Relaxed structures: amorphous C69H14Si10O7 at 2.420 g/cm³

A learned potential made each cell by melting and quenching, and DFT then relaxed it at 0 K.

A cell of the glass, at a fixed density (C78H16O8Si11), relaxed in r2SCAN+rVV10:
113
Lattice="9.8433 0 0 0 9.8433 0 0 0 9.8433" pbc="T T T"
C 0.067 3.584 0.081
C 1.568 1.025 0.355
C 2.522 2.119 0.355
C 7.303 4.009 0.548
C 8.803 4.32 0.462
C 1.323 4.179 0.624
Si 3.522 7.642 0.594
H 5.052 2.712 0.699
C 1.489 5.59 0.84
C 8.951 5.694 0.767
C 0.31 6.448 0.8
H 7.119 2.99 0.891
C 2.126 9.707 0.975
C 2.413 3.368 1.059
C 2.789 6.07 1.145
C 7.724 6.238 1.066
C 3.502 9.382 1.116
C 5.288 5.679 1.22
C 7.555 7.596 1.222
C 0.16 7.798 1.215
C 6.251 8.112 1.321
C 8.723 8.372 1.39
C 6.77 5.145 1.529
C 3.851 5.19 1.483
C 5.13 7.168 1.527
C 6.074 9.482 1.459
C 4.698 0.166 1.573
C 3.531 3.878 1.699
C 1.287 8.632 1.751
C 7.221 0.425 1.887
C 8.549 9.717 1.912
H 4.266 3.221 2.117
H 2.015 7.919 2.138
H 9.816 2.446 2.171
C 4.596 1.191 2.472
C 9.592 0.444 2.662
C 7.053 1.549 2.73
H 3.59 1.48 2.757
H 0.874 4.62 3.024
C 7.163 5.19 3.004
C 0.807 9.376 3.026
C 9.602 1.889 3.113
C 5.688 1.746 3.173
C 8.134 2.157 3.436
C 0.849 5.63 3.408
C 9.535 6.369 3.432
H 1.659 0.018 3.503
H 2.687 3.609 3.454
C 8.181 5.983 3.505
Si 4.746 7.06 3.461
O 4.69 5.478 4.049
O 3.291 7.527 4.004
C 0.784 2.565 4.154
O 5.998 7.881 4.165
C 2.311 2.965 4.251
Si 0.149 7.97 4.266
C 5.389 2.339 4.376
Si 6.139 4.851 4.506
Si 1.973 6.642 4.484
C 7.84 2.806 4.618
Si 7.363 7.146 4.733
O 3.029 0.495 4.999
Si 3.707 2.015 4.996
C 6.474 3.056 5.09
O 8.522 8.268 5.055
C 0.258 3.27 5.206
C 8.764 3.214 5.563
O 6.696 5.938 5.641
O 2.336 5.618 5.734
Si 1.857 4.029 5.751
Si 2.188 0.214 6.379
O 1.387 8.641 6.417
H 1.164 1.238 6.568
C 6.687 2.888 6.623
H 5.041 4.279 6.644
C 4.235 2.257 6.846
C 8.236 3.458 6.947
C 6.974 1.472 6.989
C 5.999 0.497 7.15
C 4.667 0.862 7.109
H 0.674 5.319 7.077
C 5.332 3.349 7.153
C 9.553 5.685 7.368
C 8.243 1.219 7.504
C 2.206 3.46 7.467
C 8.448 4.821 7.45
C 3.652 9.796 7.455
C 6.345 9.048 7.602
C 3.136 2.546 7.808
C 9.479 6.997 7.813
C 7.712 8.787 7.842
C 8.865 2.425 7.899
C 3.944 8.528 7.934
C 8.627 9.822 7.934
C 8.147 7.464 8.007
C 5.324 8.118 7.976
Si 1.066 8.203 8.001
H 1.587 3.878 8.249
C 7.404 5.204 8.227
H 2.955 6.626 8.197
C 7.126 6.555 8.248
C 5.756 6.862 8.402
C 5.43 3.616 8.631
C 2.883 7.67 8.564
C 0.007 9.658 8.743
C 9.729 2.388 9.015
C 6.63 4.292 9.061
C 3.464 2.24 9.192
Si 4.987 5.396 9.203
C 0.471 1.098 9.346
H 5.452 1.599 9.3
C 4.889 2.533 9.49
H 9.507 9.051 9.594

A cell of the glass, at a fixed density (C78H16O8Si11), relaxed in r2SCAN+rVV10:
113
Lattice="9.8433 0 0 0 9.8433 0 0 0 9.8433" pbc="T T T"
C 4.139 7.665 0.003
C 1.908 5.704 0.069
C 5.397 7.209 0.063
C 8.075 6.76 0.427
C 4.09 1.428 0.524
H 8.032 4.651 0.589
Si 1.41 3.841 0.687
O 1.02 9.079 0.659
H 7.447 2.48 0.79
C 9.429 6.501 0.757
C 3.949 8.861 0.806
C 6.05 7.862 1.09
H 6.473 5.135 1.226
C 7.371 4.557 1.441
C 2.318 6.43 1.407
C 7.317 7.487 1.378
Si 2.223 8.323 1.448
C 5.145 1.535 1.531
C 4.688 4.032 1.504
C 7.049 3.092 1.604
C 5.57 2.867 1.675
C 5.167 8.87 1.762
C 5.908 0.349 2.003
C 9.774 6.425 2.148
C 1.24 6.265 2.449
C 4.071 4.622 2.59
C 3.397 5.991 2.645
C 8.005 5.009 2.699
C 7.841 7.68 2.666
C 7.058 0.272 2.862
C 7.705 2.709 2.874
C 8.567 6.388 3.021
C 4.64 8.355 3.115
C 4.536 6.866 3.183
C 2.157 8.781 3.201
C 7.686 1.456 3.424
C 7.712 8.832 3.394
C 8.295 3.902 3.46
C 2.148 6.205 3.564
C 3.439 9.11 3.571
H 5.42 8.592 3.828
C 1.002 9.309 3.889
C 4.593 4.205 3.963
C 5.508 6.346 3.967
H 8.824 6.391 4.047
C 1.11 0.829 4.192
C 3.62 0.425 4.314
C 2.503 1.299 4.313
H 6.27 7.026 4.29
C 0.05 1.783 4.495
C 2.856 2.606 4.515
H 1.995 4.551 4.544
C 5.59 5.028 4.508
C 0.059 8.359 4.517
C 4.229 2.995 4.564
C 0.44 3.094 4.6
C 9.211 4.011 4.584
C 8.457 8.758 4.748
C 8.388 1.46 4.763
C 1.92 6.671 4.829
C 4.856 0.796 4.874
C 1.81 3.542 4.888
H 5.576 0.005 4.993
C 5.242 2.105 5.052
C 0.576 7.208 5.056
C 6.612 4.635 5.409
C 8.998 5.053 5.475
C 8.397 0.195 5.582
Si 6.963 2.751 5.635
H 6.661 7.712 5.58
C 7.721 5.447 5.798
H 3.794 6.312 5.855
C 7.641 8.024 5.922
H 3.712 8.601 5.888
C 9.705 6.316 6.032
C 2.784 6.667 6.081
H 9.306 0.248 6.164
H 0.858 0.835 6.2
H 6.357 9.672 6.377
C 8.244 6.727 6.515
C 2.915 8.185 6.509
C 7.403 9.418 6.589
Si 1.962 3.652 6.832
Si 1.725 9.673 6.764
C 2.157 5.698 7.225
C 0.729 6.087 7.222
O 0.426 3.328 7.295
C 3.008 0.949 7.519
C 2.92 2.32 7.778
H 5.626 6.511 7.934
C 3.287 8.404 7.928
O 0.682 9.054 7.896
Si 6.928 2.776 7.985
C 8.401 6.493 8.001
C 9.801 6.258 8.326
O 5.658 3.682 8.421
Si 7.202 9.651 8.404
C 3.48 9.792 8.431
C 2.865 5.94 8.645
O 6.674 1.317 8.655
O 8.255 3.364 8.732
H 6.08 8.78 8.683
C 3.307 7.324 8.76
Si 0.012 3.034 8.859
C 5.992 6.297 8.952
C 7.478 6.44 9.01
O 0.22 1.445 9.198
Si 4.737 4.723 9.308
Si 0.155 9.691 9.281
O 8.434 9.327 9.42
Si 3.21 2.813 9.517
C 0.498 6.156 9.623
C 3.843 0.191 9.772

A cell of the glass, at a fixed density (C79H16O8Si12), relaxed in r2SCAN+rVV10:
115
Lattice="9.9371 0 0 0 9.9371 0 0 0 9.9371" pbc="T T T"
C 0.189 7.366 0.302
C 9.927 3.196 0.495
H 9.277 8.035 0.477
C 1.497 8.038 0.626
C 6.417 8.879 0.61
O 2.947 1.634 0.747
C 9.202 2.061 0.665
C 3.218 5.135 0.741
H 3.842 6.023 0.661
C 7.544 9.675 0.776
Si 6.717 2.623 0.864
O 7.082 4.185 1.05
C 4.159 8.597 1.33
Si 9.751 6.007 1.576
C 0.16 4.081 1.652
C 5.483 8.858 1.652
C 8.306 1.756 1.815
O 5.56 2.063 1.842
C 2.468 5.031 1.831
C 7.705 0.452 1.956
C 1.906 8.065 2.018
Si 2.164 2.034 2.095
C 1.574 3.882 2.221
Si 7.805 5.115 2.202
C 3.244 8.514 2.377
O 1.081 0.891 2.528
H 4.745 6.602 2.476
H 9.299 8.941 2.49
H 6.724 5.97 2.681
C 9.127 3.771 2.939
Si 1.68 6.389 2.87
Si 0.738 9.263 2.853
C 8.513 2.448 3.039
O 5.098 4.189 2.977
C 5.84 9.253 2.962
C 7.01 0.094 3.126
O 3.375 1.903 3.142
Si 4.828 2.61 3.179
Si 4.827 5.677 3.595
C 1.385 4.137 3.698
C 3.614 8.661 3.71
H 3.293 3.687 3.902
C 4.95 9.117 4.041
C 0.128 3.853 4.089
H 7.957 6.63 4.075
C 8.168 1.865 4.284
C 7.299 0.737 4.354
C 2.594 4.156 4.554
C 1.052 8.683 4.587
O 5.132 2.356 4.742
C 2.316 6.662 4.687
C 2.584 8.252 4.746
C 3.326 5.538 4.784
C 6.021 6.149 4.918
C 7.322 6.579 4.953
C 0.206 7.459 5.046
C 9.845 3.254 5.436
C 1.026 6.422 5.439
C 5.476 9.444 5.382
C 8.607 2.408 5.509
C 0.558 9.744 5.518
C 6.611 0.414 5.573
C 1.407 0.982 5.668
C 1.175 2.38 5.667
C 2.465 3.148 5.714
C 2.772 0.575 5.752
C 9.027 7.911 5.797
Si 3.949 1.97 5.876
C 3.081 9.064 5.943
H 8.708 4.961 5.96
H 4.337 4.309 6.111
C 4.037 5.376 6.102
C 7.829 7.218 6.101
C 5.371 6.018 6.16
C 4.563 8.954 6.321
C 9.46 9.175 6.259
C 9.568 4.48 6.434
C 0.803 5.42 6.498
C 7.991 2.161 6.743
H 2.461 3.667 6.666
C 6.838 1.245 6.764
C 3.204 5.49 7.329
C 7.032 7.256 7.307
C 2.838 8.633 7.33
C 1.788 5.198 7.444
C 5.941 6.309 7.37
H 1.406 2.149 7.526
C 4.233 8.488 7.595
C 9.37 9.299 7.635
Si 5.363 1.798 7.922
Si 8.909 3.509 7.889
C 0.693 9.675 8.205
C 7.168 8.242 8.312
C 1.908 8.881 8.266
C 3.91 5.151 8.428
C 8.254 9.142 8.469
C 1.406 2.119 8.624
H 5.976 4.601 8.592
C 5.371 5.522 8.552
H 7.979 4.34 8.679
C 1.569 4.592 8.843
C 0.567 0.926 8.927
C 4.736 8.408 8.918
C 0.61 3.372 9.045
Si 3.215 2.307 9.224
H 0.127 7.089 9.183
O 6.328 2.354 9.255
C 6.1 8.426 9.259
C 3.084 4.381 9.4
H 1.182 5.422 9.436
H 5.557 5.986 9.527
C 8.353 0.005 9.613
C 9.308 1.035 9.635
C 2.35 8.529 9.601
C 3.757 8.508 9.92

A cell of the glass, at a fixed density (C78H16O8Si11), relaxed in r2SCAN+rVV10:
113
Lattice="9.8433 0 0 0 9.8433 0 0 0 9.8433" pbc="T T T"
C 8.135 0.623 0.003
C 6.842 1.359 0.002
C 3.956 6.723 0.048
C 0.605 1.069 0.304
O 0.038 4.087 0.353
H 7.667 5.714 0.44
C 4.204 1.463 0.693
C 2.887 1.084 0.993
Si 1.485 4.267 1.028
H 6.199 4.952 1.04
H 1.602 8.209 1.019
C 6.537 8.075 1.238
C 6.494 1.704 1.29
C 7.041 5.592 1.325
C 8.57 0.797 1.499
C 0.176 0.763 1.578
H 4.01 4.604 1.631
O 1.816 5.771 1.551
Si 3.473 5.986 1.609
C 5.119 1.7 1.686
H 6.444 8.998 1.8
C 6.627 6.898 1.918
H 7.592 5.031 2.067
C 7.634 1.537 2.175
C 2.499 0.72 2.297
O 1.634 3.406 2.391
H 9.747 6.824 2.47
H 4.45 8.661 2.506
C 1.123 0.492 2.567
H 9.239 4.1 2.598
H 5.52 4.25 2.848
C 4.698 1.642 3.103
Si 4.497 7.34 3.158
C 3.497 0.827 3.329
C 6.298 6.901 3.386
C 8.763 4.349 3.535
C 9.413 6.924 3.505
C 7.634 1.95 3.598
Si 4.587 3.485 3.675
C 8.444 8.166 3.691
Si 2.296 3.95 3.789
H 6.42 5.904 3.817
C 8.987 9.402 3.75
C 0.632 9.688 3.821
C 7.894 3.392 4.088
C 8.904 5.632 4.094
C 7.047 7.981 4.103
C 1.445 8.472 4.063
C 8.281 0.711 4.425
C 0.743 7.245 4.432
C 2.703 8.66 4.437
C 3.268 0.174 4.536
Si 5.969 1.572 4.484
Si 2.186 6.072 4.744
C 3.558 7.397 4.741
O 1.5 3.204 5.023
C 7.021 3.897 5.093
C 6.515 8.805 5.076
C 0.684 0.586 5.152
C 7.117 0.278 5.296
C 5.664 3.297 5.272
C 9.289 1.016 5.446
C 8.455 5.834 5.403
C 3.041 0.798 5.8
C 7.384 5.055 5.806
C 0.261 7.479 5.825
C 4.412 7.629 5.949
C 5.432 8.606 6.008
C 1.686 0.646 6.155
O 1.982 5.399 6.25
C 8.964 6.896 6.249
C 4.915 3.764 6.433
Si 1.884 3.797 6.508
H 0.868 8.11 6.464
C 7.364 0.842 6.658
C 8.761 1.2 6.742
C 3.798 1.627 6.751
C 3.623 3.145 6.908
C 6.643 5.52 6.923
C 3.829 7.285 7.149
C 5.345 9.525 7.112
H 3.194 6.421 7.221
C 5.526 4.715 7.27
C 6.246 0.772 7.456
C 1.249 0.949 7.472
C 8.254 7.283 7.453
O 0.737 3.653 7.659
C 9.708 1.12 7.764
C 7.075 6.566 7.755
H 9.484 8.938 7.828
C 4.23 9.454 7.955
C 3.667 0.974 8.126
C 3.674 8.219 8.158
C 8.593 8.438 8.162
O 8.067 3.782 8.406
C 2.239 1.059 8.46
Si 6.498 3.508 8.51
C 5.999 1.656 8.677
C 5.106 4.825 8.725
Si 9.519 3.244 8.837
Si 3.781 3.512 8.778
C 6.317 7.003 8.89
C 4.491 1.793 9.12
C 9.377 1.349 9.183
C 5.167 6.247 9.214
H 1.337 8.783 9.206
C 7.853 8.986 9.221
C 3.12 7.662 9.379
H 1.081 7.101 9.596
O 2.524 3.89 9.7
C 6.805 8.132 9.674
C 1.929 1.113 9.813
C 1.719 7.966 9.802

A cell of the glass, at a fixed density (C78H16O8Si11), relaxed in r2SCAN+rVV10:
113
Lattice="9.8433 0 0 0 9.8433 0 0 0 9.8433" pbc="T T T"
C 4.875 8.865 0.027
C 1.369 5.481 0.221
C 3.889 4.668 0.3
C 5.19 4.343 0.505
C 0.226 6.226 0.643
Si 8.86 8.519 0.749
Si 1.039 0.474 0.911
C 1.663 4.419 1.004
C 7.697 6.349 1.042
C 6.959 7.579 0.999
H 3.227 0.734 1.101
C 6.969 3.037 1.092
C 2.973 3.992 1.123
C 0.395 7.409 1.307
H 5.541 0.927 1.426
C 4.296 8.853 1.392
C 5.657 3.473 1.472
H 9.065 4.104 1.536
C 7.537 1.804 1.679
H 0.924 4.088 1.7
C 6.541 0.78 1.786
C 3.239 9.773 1.843
C 0.296 1.735 2.027
C 1.568 7.692 2.002
C 3.403 3.136 2.143
C 8.74 1.288 2.162
C 1.845 9.145 2.155
C 7.725 5.633 2.293
C 4.909 8.101 2.307
C 7.037 9.494 2.325
C 4.782 2.992 2.448
C 8.521 4.478 2.388
C 6.413 8.127 2.353
C 8.509 9.662 2.551
C 2.096 6.604 2.725
H 1.41 5.773 2.81
C 0.959 2.541 2.896
C 2.448 2.562 3.108
C 3.288 6.414 3.366
Si 3.125 0.903 3.463
C 7.03 6.033 3.479
C 4.283 7.484 3.468
C 5.352 2.381 3.586
C 8.859 3.968 3.655
C 6.712 7.471 3.713
C 1.73 9.437 3.688
H 6.383 2.655 3.797
C 9.03 8.959 3.802
C 0.258 3.328 3.869
H 4.594 4.938 4.093
C 4.813 1.258 4.208
C 3.548 5.249 4.208
C 0.466 8.968 4.385
C 7.937 8.1 4.519
Si 2.697 3.683 4.582
C 5.331 7.52 4.556
Si 3.182 8.544 4.597
C 7.074 5.296 4.668
C 8.183 4.418 4.802
C 5.554 0.327 4.904
H 7.681 1.039 4.883
H 8.477 7.223 4.877
C 0.962 3.671 5.028
H 3.506 5.586 5.246
C 4.872 8.962 5.292
C 6.973 0.454 5.483
C 0.815 8.238 5.656
O 3.673 3.28 5.813
C 6.319 5.633 5.85
C 5.265 6.645 5.84
C 2.14 7.791 5.817
C 7.454 8.82 5.816
C 0.299 4.144 6.143
C 8.776 4.296 6.068
C 9.794 7.993 6.749
Si 5.844 8.223 6.701
O 3.232 0.748 6.875
C 4.075 6.522 6.887
C 2.674 7.061 6.901
C 8.419 8.342 6.861
Si 3.912 2.291 7.014
H 0.833 4.352 7.064
C 6.668 5.091 7.064
Si 6.525 1.098 7.16
C 7.93 4.357 7.245
O 5.493 2.344 7.331
O 0.58 0.968 7.419
H 7.594 3.312 7.385
H 5.627 0.034 7.649
C 0.387 7.319 7.927
Si 2.087 1.147 7.996
C 4.472 5.76 8.02
C 1.742 6.814 8.002
C 7.934 7.771 8.031
O 7.78 1.171 8.156
O 2.847 2.622 8.22
C 5.793 5.186 8.159
C 6.573 7.939 8.393
Si 9.31 1.409 8.57
C 8.997 7.247 8.846
H 1.064 3.147 8.933
Si 8.71 4.262 8.965
C 2.212 5.973 9.044
C 3.527 5.496 9.059
C 0.04 2.943 9.209
H 4.116 8.434 9.19
O 2.054 0.443 9.444
C 6.143 4.517 9.351
H 5.026 0.046 9.491
C 7.229 3.683 9.712
C 6.146 8.063 9.681
O 9.485 0.094 9.765
C 8.77 6.046 9.806

A cell of the glass, at a fixed density (C79H16O8Si12), relaxed in r2SCAN+rVV10:
115
Lattice="9.9371 0 0 0 9.9371 0 0 0 9.9371" pbc="T T T"
C 0.849 6.429 0.109
H 7.073 1.76 0.261
C 0.28 2.491 0.417
C 1.967 9.816 0.394
C 7.146 5.938 0.46
C 2.878 2.872 0.599
C 3.822 1.716 0.732
C 4.648 5.924 0.691
H 1.899 8.773 0.688
C 3.326 0.443 0.821
Si 0.201 0.595 0.81
C 6.519 2.5 0.826
C 8.44 6.331 0.76
C 3.6 7.045 0.906
C 5.905 6.338 1.071
C 4.528 8.167 1.321
C 4.395 9.537 1.331
C 5.202 1.824 1.44
C 1.228 6.593 1.512
C 5.787 7.656 1.588
C 0.101 3.25 1.712
C 5.495 0.376 1.762
C 2.502 6.799 1.919
C 7.31 3.092 2.01
C 2.634 3.39 1.972
C 8.816 6.895 2.046
C 6.797 8.341 2.217
C 6.659 9.732 2.335
C 8.733 3.396 2.372
C 1.278 3.651 2.414
C 0.198 6.738 2.527
C 4.967 2.71 2.683
C 3.756 3.599 2.747
H 4.698 6.019 2.723
C 7.891 7.577 2.844
Si 9.277 0.289 2.986
C 6.306 3.329 2.962
C 7.523 0.518 3.29
C 2.916 6.977 3.349
H 3.336 7.994 3.393
C 4.073 6.044 3.598
C 8.862 3.765 3.761
C 1.258 3.926 3.804
O 0.694 0.348 3.944
C 3.721 4.577 3.877
C 0.486 6.974 3.895
H 5.249 8.353 4.039
O 3.467 0.392 4.071
Si 4.745 1.499 4.194
C 6.499 3.977 4.158
C 8.113 7.605 4.225
C 6.662 0.888 4.504
C 0.127 3.673 4.507
C 7.791 4.257 4.531
C 1.877 6.884 4.523
C 2.448 4.364 4.63
C 5.055 6.396 4.697
C 9.377 7.311 4.726
C 5.678 7.577 4.674
Si 2.054 9.874 4.82
H 7.036 1.819 4.918
Si 5.128 4.587 5.176
C 7.035 7.867 5.214
C 2.074 5.632 5.393
C 2.219 8.097 5.444
C 3.925 2.496 5.548
C 2.724 3.212 5.526
H 3.324 8.051 5.502
H 9.823 2.06 5.762
C 8.054 4.872 5.754
H 9.541 7.406 5.797
C 0.227 3.093 5.91
H 9.016 5.343 5.891
Si 7.026 9.583 5.924
H 7.247 7.215 6.072
H 0.584 0.587 6.425
C 1.687 0.536 6.545
C 1.649 3.083 6.554
H 9.503 3.508 6.666
C 1.952 5.581 6.799
C 7.314 4.602 6.91
O 8.442 9.65 6.907
C 5.703 4.421 6.967
C 1.853 8.069 6.953
Si 7.14 2.468 7.124
C 2.032 1.805 7.259
Si 4.095 1.854 7.268
C 1.889 4.297 7.452
C 1.778 6.831 7.576
C 1.795 9.371 7.571
O 4.436 0.275 7.688
H 9.909 5.5 7.681
Si 5.644 9.081 7.673
C 5.461 3.053 7.805
O 5.301 7.44 7.828
C 7.87 5.158 8.154
Si 5.302 5.816 8.223
O 8.022 1.799 8.389
C 9.134 5.595 8.419
Si 8.138 0.164 8.47
C 1.77 1.507 8.619
C 1.801 0.126 8.845
C 2.128 3.909 8.811
H 3.628 7.809 8.799
O 6.7 9.429 8.895
C 1.83 6.797 9.066
C 6.868 5.258 9.156
Si 5.849 3.694 9.492
C 3.018 7.279 9.498
C 1.631 2.635 9.584
H 9.391 2.703 9.67
C 3.161 4.09 9.664
C 4.382 4.853 9.685
C 9.477 6.088 9.719
O 9.167 9.742 9.653
